Relaxed point defects in LaMnAsO (P4/nmm)

Each is one defect in a periodic cell, named by the atoms that it adds and removes. Nearby atoms may have rearranged, and its site needn't be the most stable one. Unless it was free, the lattice is the bulk crystal's, which may come from another functional.

One interstitial He atom (As16HeLa16Mn16O16), relaxed in r2SCAN with the lattice free:
65
Lattice="-8.2436 -8.2437 0 -8.2437 8.2436 -0.0001 8.2437 0 -9.1312" pbc="T T T"
He -7.204 1.037 -7.823
As -1.023 -5.143 -7.673
As -5.141 -1.026 -7.673
As -5.141 3.101 -7.674
As -1.024 7.218 -7.674
As -1.022 -1.024 -7.646
As 3.101 -1.024 -7.646
As -1.022 3.099 -7.646
As 3.101 3.099 -7.646
La -3.069 -7.207 -5.782
La -7.204 -3.072 -5.782
La -3.082 -3.085 -5.8
La 1.04 -3.097 -5.782
La -3.095 1.037 -5.782
La 1.04 1.037 -5.802
La -3.082 5.159 -5.801
La -7.204 1.037 -5.586
O -3.083 -5.142 -4.587
O -5.139 -3.085 -4.587
O -1.025 -3.084 -4.587
O -3.081 -1.027 -4.587
O 1.04 -1.028 -4.6
O -1.025 1.037 -4.6
O 3.105 1.037 -4.6
O -3.081 3.102 -4.587
O 1.04 3.102 -4.6
O -5.139 5.16 -4.587
O -1.025 5.158 -4.587
O -3.083 7.216 -4.587
O -7.204 -1.044 -4.514
O -9.285 1.037 -4.514
O -5.123 1.037 -4.514
O -7.204 3.118 -4.514
La -5.145 -5.148 -3.392
La -1.019 -1.021 -3.392
La -1.018 3.095 -3.393
La -5.146 7.223 -3.393
La -9.291 -1.05 -3.337
La -5.117 -1.05 -3.337
La -9.291 3.124 -3.337
La -5.117 3.124 -3.337
As -7.204 -7.206 -1.551
As -11.326 -3.085 -1.527
As -7.204 -3.051 -1.546
As -3.082 -3.085 -1.527
As -11.292 1.037 -1.546
As -7.204 1.037 -1.517
As -3.116 1.037 -1.546
As -7.204 5.125 -1.546
Mn -7.204 -5.096 -0.08
Mn -13.337 1.037 -0.08
Mn -1.07 1.037 -0.08
Mn -7.204 7.171 -0.08
Mn -9.264 -3.078 -0.026
Mn -5.144 -3.077 -0.026
Mn -11.319 -1.022 -0.026
Mn -7.204 -1.017 -0.012
Mn -3.089 -1.022 -0.026
Mn -9.258 1.037 -0.012
Mn -5.15 1.037 -0.012
Mn -11.319 3.097 -0.026
Mn -7.204 3.092 -0.012
Mn -3.089 3.097 -0.026
Mn -9.264 5.152 -0.026
Mn -5.144 5.152 -0.026

One interstitial Ag atom (AgAs16La16Mn16O16), relaxed in r2SCAN with the lattice free:
65
Lattice="-8.2589 -8.2589 0 -8.2589 8.2589 0.0001 8.2589 0.0001 -9.2226" pbc="T T T"
Mn 1.019 -1.026 -9.205
Mn -1.028 1.021 -9.205
Mn 3.066 1.021 -9.205
Mn 1.019 3.068 -9.205
Ag -7.24 1.021 -8.027
As -1.046 -5.173 -7.772
As -5.175 -1.044 -7.772
As -5.175 3.086 -7.772
As -1.046 7.215 -7.772
As -1.051 -1.049 -7.707
As 3.089 -1.049 -7.707
As -1.051 3.091 -7.707
As 3.089 3.091 -7.707
La 1.019 1.021 -5.852
La -3.086 -7.238 -5.804
La -7.24 -3.084 -5.804
La -3.111 -3.108 -5.844
La 1.019 -3.133 -5.804
La -3.135 1.021 -5.804
La -3.111 5.151 -5.844
La -7.24 1.021 -5.312
O -3.113 -5.162 -4.622
O -5.164 -3.111 -4.622
O -1.057 -3.106 -4.622
O -3.108 -1.055 -4.622
O 1.019 -1.054 -4.649
O -1.056 1.021 -4.649
O 3.094 1.021 -4.649
O -3.108 3.097 -4.622
O 1.019 3.096 -4.649
O -1.057 5.148 -4.622
O -5.164 5.153 -4.622
O -3.113 7.204 -4.622
O -7.24 -1.116 -4.443
O -9.377 1.021 -4.443
O -5.103 1.021 -4.443
O -7.24 3.158 -4.443
La -5.18 -5.178 -3.437
La -1.041 -1.039 -3.437
La -1.041 3.081 -3.437
La -5.18 7.22 -3.437
La -9.371 -1.11 -3.31
La -5.109 -1.11 -3.31
La -9.371 3.152 -3.31
La -5.109 3.152 -3.31
As -7.24 -7.238 -1.664
As -7.24 -3.033 -1.558
As -11.294 1.021 -1.558
As -3.186 1.021 -1.558
As -7.24 5.075 -1.558
As -11.369 -3.108 -1.528
As -3.11 -3.108 -1.528
As -7.24 1.021 -1.51
Mn -7.24 -5.049 -0.165
Mn -13.31 1.021 -0.165
Mn -1.17 1.021 -0.165
Mn -7.24 7.091 -0.165
Mn -9.307 -3.092 -0.016
Mn -5.173 -3.092 -0.016
Mn -11.353 -1.046 -0.016
Mn -3.127 -1.046 -0.016
Mn -11.353 3.088 -0.016
Mn -3.127 3.088 -0.016
Mn -9.307 5.134 -0.016
Mn -5.173 5.134 -0.016

One interstitial Fe atom (As16FeLa16Mn16O16, net moment 2 μB), relaxed in r2SCAN with the lattice free:
65
Lattice="-8.2349 -8.2287 0 -8.2349 8.2287 0.0001 8.2349 0.0001 -9.1892" pbc="T T T"
Mn -2.988 -5.145 -9.008
Mn -5.142 -2.993 -9.024
Mn 3.093 0.932 -9.024
Mn 0.938 3.084 -9.008
As -1.025 -1.031 -7.697
As -5.142 3.084 -7.704
As -1.025 7.198 -7.697
As -0.95 -5.145 -7.633
As 3.093 -1.098 -7.634
As -5.142 -0.963 -7.634
As -1.099 3.084 -7.633
As 3.093 3.084 -7.575
La 1.004 -3.054 -5.861
La -7.23 0.992 -5.861
La -3.054 0.992 -5.861
La -3.054 5.175 -5.861
La -3.087 -7.205 -5.777
La -7.197 -3.086 -5.777
La -3.087 -3.086 -5.777
La 1.037 1.024 -5.777
O -5.142 0.973 -4.7
O -7.25 3.084 -4.706
O -3.034 3.084 -4.706
O -5.142 5.194 -4.7
O -5.142 -7.212 -4.565
O -7.207 -5.145 -4.571
O -3.077 -5.145 -4.571
O -9.261 -3.076 -4.584
O -5.142 -3.078 -4.565
O -1.023 -3.076 -4.584
O -11.308 -1.032 -4.579
O -7.211 -1.03 -4.579
O -3.073 -1.03 -4.579
O 1.024 -1.032 -4.579
O -9.258 1.015 -4.584
O -1.026 1.015 -4.584
La -5.142 3.083 -3.654
La -5.142 -5.145 -3.365
La -9.259 -1.031 -3.371
La -5.142 -1.006 -3.387
La -1.025 -1.031 -3.371
La -9.234 3.083 -3.395
La -1.05 3.083 -3.395
La -5.142 7.173 -3.387
As -7.211 -7.22 -1.517
As -11.382 -3.174 -1.453
As -7.211 -3.071 -1.517
As -3.073 -3.071 -1.517
As -11.308 1.009 -1.517
As -7.137 1.112 -1.453
As -3.147 1.112 -1.453
As -7.137 5.055 -1.453
Fe -5.142 3.083 -0.925
Mn -9.26 -7.191 -0.002
Mn -7.188 -5.145 -0.028
Mn -9.26 -3.099 -0.002
Mn -5.142 -3.091 -0.016
Mn -11.331 -1.049 -0.002
Mn -7.188 -1.012 -0.002
Mn -3.096 -1.012 -0.002
Mn -13.377 1.029 -0.016
Mn -9.259 1.037 -0.002
Mn -11.331 3.083 -0.028
Mn -9.259 5.13 -0.002
Mn -7.188 7.179 -0.002

One interstitial H atom (As16HLa16Mn16O16, net moment 1 μB), relaxed in r2SCAN with the lattice free:
65
Lattice="-8.2238 -8.2449 -0.0131 -8.2238 8.2449 -0.0135 8.2087 -0.0002 -9.0761" pbc="T T T"
Mn -1.044 -7.211 -9.076
Mn -3.111 -5.156 -9.061
Mn 1.027 -5.156 -9.067
Mn -5.166 -3.082 -9.071
Mn -1.044 -3.1 -9.076
Mn 3.08 -3.1 -9.074
Mn 1.017 -1.057 -9.066
Mn -7.206 -1.01 -9.079
Mn -3.094 -1.033 -9.086
Mn 5.13 -1.033 -9.072
Mn -5.143 1.034 -9.088
Mn 3.057 1.016 -9.058
Mn -3.051 3.089 -9.076
As -0.917 3.089 -7.666
As -1.035 -5.156 -7.574
As -5.146 -1.02 -7.579
As -1.04 -1.038 -7.576
As 3.077 -1.046 -7.566
As -5.123 3.089 -7.589
As -1.04 7.217 -7.576
As 3.06 3.089 -7.513
La -7.191 -3.099 -5.751
La -7.199 1.025 -5.752
La -3.082 1.026 -5.754
La -3.082 5.153 -5.754
La -3.085 -7.22 -5.739
La -3.085 -3.091 -5.739
La 1.025 -3.091 -5.739
La 1.033 1.033 -5.738
O -11.309 -1.038 -4.557
O -5.138 1.026 -4.557
O -7.204 3.089 -4.551
O -3.074 3.089 -4.563
O -5.138 5.153 -4.557
O -5.14 -7.22 -4.533
O -7.2 -5.155 -4.536
O -3.085 -5.155 -4.54
O -5.14 -3.091 -4.534
O -1.032 -3.092 -4.534
O -7.198 -1.035 -4.549
O -3.085 -1.028 -4.543
O 1.025 -1.031 -4.536
O -9.256 1.026 -4.547
O -1.03 1.034 -4.543
O -1.03 5.144 -4.544
La -9.26 3.089 -3.351
La -5.145 3.089 -3.354
La -5.143 -5.155 -3.337
La -9.257 -1.04 -3.35
La -5.143 -1.028 -3.342
La -1.033 -1.025 -3.336
La -1.034 3.089 -3.332
La -5.143 7.207 -3.343
As -7.192 -7.209 -1.496
As -11.312 -3.097 -1.499
As -7.192 -3.102 -1.496
As -3.077 -3.096 -1.494
As -11.301 1.031 -1.507
As -7.216 0.962 -1.523
As -3.088 1.031 -1.486
As -7.216 5.217 -1.523
H -5.703 3.09 -0.966
Mn -7.063 3.09 -0.146
Mn -9.234 1.004 -0.022
Mn -9.234 5.175 -0.022

One interstitial F atom (As16FLa16Mn16O16), relaxed in r2SCAN with the lattice free:
65
Lattice="-8.246 -8.246 0 -8.246 8.246 0 8.246 0 -9.1598" pbc="T T T"
F 1.04 1.028 -7.924
As -1.012 -5.166 -7.699
As -1.099 -1.111 -7.69
As 3.179 -1.111 -7.69
As -5.154 -1.023 -7.699
As -5.154 3.08 -7.699
As -1.099 3.167 -7.69
As 3.179 3.167 -7.69
As -1.012 7.223 -7.699
La -3.094 -7.218 -5.803
La -7.206 -3.105 -5.803
La -3.083 -3.095 -5.815
La 1.04 -3.084 -5.803
La -7.206 1.028 -5.827
La -3.072 1.028 -5.803
La -3.083 5.151 -5.815
La 1.04 1.028 -5.644
O -3.077 -5.156 -4.604
O -5.144 -3.089 -4.604
O -1.022 -3.1 -4.604
O -7.206 -1.039 -4.637
O -3.089 -1.034 -4.604
O -9.273 1.028 -4.637
O -5.139 1.028 -4.637
O -7.206 3.095 -4.637
O -3.089 3.09 -4.604
O -5.144 5.146 -4.604
O -1.022 5.157 -4.604
O -3.077 7.212 -4.604
O -5.109 -7.218 -4.537
O -7.206 -5.121 -4.537
O 1.04 -1.068 -4.537
O -1.057 1.028 -4.537
La -5.12 -5.132 -3.37
La -1.046 -1.057 -3.37
La -9.257 -1.023 -3.412
La -5.155 -1.023 -3.412
La -9.257 3.08 -3.412
La -5.155 3.08 -3.412
La -1.046 3.114 -3.37
La -5.12 7.189 -3.37
As -7.206 1.028 -1.652
As -11.329 -3.095 -1.561
As -3.083 -3.095 -1.561
As -7.206 -7.218 -1.539
As -7.206 -3.099 -1.535
As -11.333 1.028 -1.535
As -3.079 1.028 -1.535
As -7.206 5.156 -1.535
Mn -7.206 -5.159 -0.041
Mn -9.275 -3.113 -0.048
Mn -5.137 -3.113 -0.048
Mn -11.347 -1.041 -0.048
Mn -7.206 -1.029 -0.011
Mn -3.065 -1.041 -0.048
Mn -13.393 1.028 -0.041
Mn -9.263 1.028 -0.011
Mn -5.148 1.028 -0.011
Mn -1.019 1.028 -0.041
Mn -11.347 3.097 -0.048
Mn -7.206 3.086 -0.011
Mn -3.065 3.097 -0.048
Mn -9.275 5.17 -0.048
Mn -5.137 5.17 -0.048
Mn -7.206 7.216 -0.041

One interstitial C atom (As16CLa16Mn16O16), relaxed in r2SCAN with the lattice free:
65
Lattice="-8.2505 -8.2505 0 -8.2505 8.2505 0 8.2505 0 -9.0529" pbc="T T T"
Mn -1.013 -7.221 -8.949
Mn 1.032 -5.177 -8.949
Mn -7.219 -1.016 -8.949
Mn -5.174 1.029 -8.949
C -7.219 1.029 -8.675
As -1.02 -1.023 -7.561
As 3.083 -1.023 -7.561
As -1.02 3.081 -7.561
As 3.083 3.081 -7.561
As -1.096 -5.094 -7.523
As -5.092 -1.098 -7.523
As -5.092 3.156 -7.523
As -1.096 7.152 -7.523
La -7.219 1.029 -5.822
La -3.107 -7.221 -5.721
La -7.219 -3.11 -5.721
La -3.094 -3.096 -5.732
La 1.032 -3.083 -5.721
La -3.08 1.029 -5.721
La 1.032 1.029 -5.713
La -3.094 5.154 -5.732
O -7.219 -1.035 -4.554
O -9.283 1.029 -4.554
O -5.155 1.029 -4.554
O -7.219 3.093 -4.554
O -5.166 -7.221 -4.495
O -7.219 -5.169 -4.495
O -3.093 -5.16 -4.526
O -5.157 -3.096 -4.526
O -1.03 -3.096 -4.526
O -3.094 -1.032 -4.526
O 1.032 -1.024 -4.495
O -1.021 1.029 -4.495
O -3.094 3.091 -4.526
O -5.157 5.154 -4.526
O -1.03 5.155 -4.526
O -3.093 7.218 -4.526
La -5.134 -5.137 -3.323
La -1.053 -1.055 -3.323
La -9.269 -1.021 -3.348
La -5.169 -1.021 -3.348
La -9.269 3.079 -3.348
La -5.169 3.079 -3.348
La -1.053 3.114 -3.323
La -5.134 7.195 -3.323
As -7.219 -7.221 -1.578
As -11.344 -3.096 -1.506
As -7.219 -3.136 -1.47
As -3.094 -3.096 -1.506
As -11.384 1.029 -1.47
As -7.219 1.029 -1.508
As -3.054 1.029 -1.47
As -7.219 5.194 -1.47
Mn -9.29 -3.087 0
Mn -5.148 -3.087 0
Mn -11.335 -1.042 0
Mn -7.219 -1.04 -0.015
Mn -3.103 -1.042 0
Mn -9.288 1.029 -0.015
Mn -5.15 1.029 -0.015
Mn -11.335 3.1 0
Mn -7.219 3.098 -0.015
Mn -3.103 3.1 0
Mn -9.29 5.145 0
Mn -5.148 5.145 0

One interstitial Zn atom (As16La16Mn16O16Zn), relaxed in r2SCAN with the lattice free:
65
Lattice="-8.2569 -8.2569 0 -8.2569 8.2569 0 8.2569 0 -9.188" pbc="T T T"
Mn 1.019 -1.015 -9.168
Mn -1.031 1.034 -9.168
Mn 3.068 1.034 -9.168
Mn 1.019 3.084 -9.168
Zn -7.238 1.034 -8.2
As -1.056 -5.148 -7.723
As -5.163 -1.04 -7.723
As -1.051 -1.035 -7.673
As 3.088 -1.035 -7.673
As -5.163 3.109 -7.723
As -1.051 3.104 -7.673
As 3.088 3.104 -7.673
As -1.056 7.217 -7.723
La -3.093 -7.222 -5.782
La -7.238 -3.078 -5.782
La -3.11 -3.094 -5.814
La 1.019 -3.11 -5.782
La -3.126 1.034 -5.782
La 1.019 1.034 -5.816
La -3.11 5.163 -5.814
La -7.238 1.034 -5.455
O -3.111 -5.151 -4.599
O -5.166 -3.096 -4.599
O -1.053 -3.092 -4.598
O -3.108 -1.038 -4.598
O 1.019 -1.036 -4.614
O -1.052 1.034 -4.614
O 3.089 1.034 -4.614
O -3.108 3.106 -4.598
O 1.019 3.105 -4.614
O -5.166 5.164 -4.598
O -1.053 5.161 -4.598
O -3.111 7.219 -4.598
O -7.238 -1.081 -4.474
O -9.354 1.034 -4.474
O -5.123 1.034 -4.474
O -7.238 3.15 -4.474
La -5.175 -5.159 -3.407
La -1.045 -1.029 -3.407
La -1.045 3.098 -3.407
La -5.175 7.228 -3.407
La -9.344 -1.072 -3.319
La -5.132 -1.072 -3.319
La -9.344 3.141 -3.319
La -5.132 3.141 -3.319
As -7.238 -7.223 -1.63
As -11.367 -3.094 -1.524
As -3.11 -3.094 -1.524
As -7.238 -3.023 -1.548
As -11.295 1.034 -1.548
As -7.238 1.034 -1.496
As -3.181 1.034 -1.548
As -7.238 5.092 -1.548
Mn -7.238 -5.022 -0.104
Mn -13.295 1.034 -0.104
Mn -1.182 1.034 -0.104
Mn -7.238 7.091 -0.104
Mn -9.308 -3.079 -0.014
Mn -5.169 -3.079 -0.014
Mn -11.352 -1.035 -0.014
Mn -3.124 -1.035 -0.014
Mn -11.352 3.104 -0.014
Mn -3.124 3.104 -0.014
Mn -9.308 5.148 -0.014
Mn -5.169 5.148 -0.014

One interstitial B atom (As16BLa16Mn16O16, net moment 1 μB), relaxed in r2SCAN with the lattice free:
65
Lattice="-8.242 -8.2568 0.0028 -8.242 8.2569 -0.0029 8.242 0.0078 -9.0648" pbc="T T T"
Mn 1.04 3.023 -9.062
Mn -5.166 -3.087 -8.97
Mn -0.997 5.17 -8.973
B 1.04 5.083 -8.688
As -1.018 -5.169 -7.614
As -1.015 -1.059 -7.614
As 3.094 -1.059 -7.614
As -5.122 -0.979 -7.614
As -1.061 3.026 -7.597
As 3.141 3.026 -7.596
As -5.144 3.088 -7.617
As -1.041 7.278 -7.616
La -3.083 -7.24 -5.779
La -7.202 -3.121 -5.814
La -3.071 -3.115 -5.773
La 1.04 -3.113 -5.771
La -7.202 1.018 -5.773
La -3.08 1.017 -5.782
La 1.04 1.012 -5.775
La -3.091 5.142 -5.776
O -3.079 -5.175 -4.575
O -5.13 -3.113 -4.581
O -1.016 -3.114 -4.559
O -3.083 -1.051 -4.581
O 1.04 -1.053 -4.564
O -7.202 -1.046 -4.584
O -9.264 1.013 -4.58
O -5.141 1.013 -4.58
O -1.024 1.018 -4.579
O 3.103 1.018 -4.579
O -7.202 3.083 -4.566
O -3.084 3.082 -4.578
O 1.04 3.074 -4.581
O -5.147 5.143 -4.562
O -1.033 5.144 -4.584
O -3.08 7.206 -4.583
La -5.146 -5.171 -3.383
La -9.255 -1.053 -3.384
La -5.15 -1.053 -3.384
La -1.035 -1.035 -3.38
La -9.271 3.065 -3.374
La -5.133 3.065 -3.374
La -1.017 3.086 -3.386
La -5.128 7.222 -3.383
As -7.202 -7.227 -1.553
As -11.321 1.017 -1.559
As -3.084 1.017 -1.559
As -7.202 5.145 -1.636
As -11.388 -3.114 -1.486
As -7.202 -3.12 -1.548
As -3.017 -3.114 -1.486
As -7.202 1.002 -1.544
Mn -9.277 -3.119 -0.059
Mn -5.127 -3.119 -0.059
Mn -7.202 -1.061 -0.054
Mn -13.379 1.037 -0.065
Mn -1.026 1.037 -0.064
Mn -7.202 7.258 -0.061
Mn -7.202 -5.173 -0.043
Mn -11.318 -1.029 -0.045
Mn -3.087 -1.029 -0.045
Mn -9.266 0.994 -0.049
Mn -5.138 0.994 -0.049
Mn -11.319 3.061 -0.039
Mn -3.086 3.061 -0.039

One interstitial Cu atom (As16CuLa16Mn16O16, net moment 0.1 μB), relaxed in r2SCAN with the lattice free:
65
Lattice="-8.2434 -8.2421 0 -8.2434 8.2421 0 8.2434 0 -9.1739" pbc="T T T"
Mn 1.044 -1.033 -9.148
Mn -1.003 1.014 -9.148
Mn 3.092 1.014 -9.148
Mn 1.044 3.062 -9.148
Cu -7.199 1.014 -8.2
As -0.986 -5.199 -7.709
As -1.025 -1.055 -7.653
As 3.114 -1.055 -7.653
As -5.169 -1.014 -7.709
As -5.169 3.043 -7.709
As -1.025 3.084 -7.653
As 3.114 3.084 -7.653
As -0.986 7.228 -7.709
La -3.061 -7.228 -5.781
La -7.199 -3.09 -5.781
La -3.077 -3.107 -5.803
La 1.044 -3.123 -5.781
La -3.094 1.014 -5.781
La 1.044 1.014 -5.806
La -3.077 5.135 -5.803
La -7.199 1.014 -5.512
O -3.077 -5.16 -4.592
O -5.131 -3.106 -4.592
O -1.024 -3.108 -4.592
O -3.078 -1.053 -4.592
O 1.044 -1.053 -4.604
O -1.024 1.014 -4.604
O 3.112 1.014 -4.604
O -3.078 3.082 -4.592
O 1.044 3.082 -4.604
O -5.131 5.135 -4.592
O -1.024 5.136 -4.592
O -3.077 7.189 -4.592
O -7.199 -1.088 -4.482
O -9.301 1.014 -4.482
O -5.097 1.014 -4.482
O -7.199 3.116 -4.482
La -5.138 -5.167 -3.397
La -1.017 -1.046 -3.397
La -1.017 3.075 -3.397
La -5.138 7.196 -3.397
La -9.294 -1.08 -3.319
La -5.104 -1.08 -3.319
La -9.294 3.109 -3.319
La -5.104 3.109 -3.319
As -7.199 -7.228 -1.621
As -11.321 -3.107 -1.51
As -3.077 -3.107 -1.51
As -7.199 -3.045 -1.536
As -11.258 1.014 -1.536
As -7.199 1.014 -1.49
As -3.14 1.014 -1.536
As -7.199 5.074 -1.536
Mn -7.199 -5.063 -0.123
Mn -13.277 1.014 -0.123
Mn -1.121 1.014 -0.123
Mn -7.199 7.092 -0.123
Mn -9.262 -3.103 -0.001
Mn -5.136 -3.103 -0.001
Mn -11.317 -1.048 -0.001
Mn -3.081 -1.048 -0.001
Mn -11.317 3.077 -0.001
Mn -3.081 3.077 -0.001
Mn -9.262 5.131 -0.001
Mn -5.136 5.131 -0.001
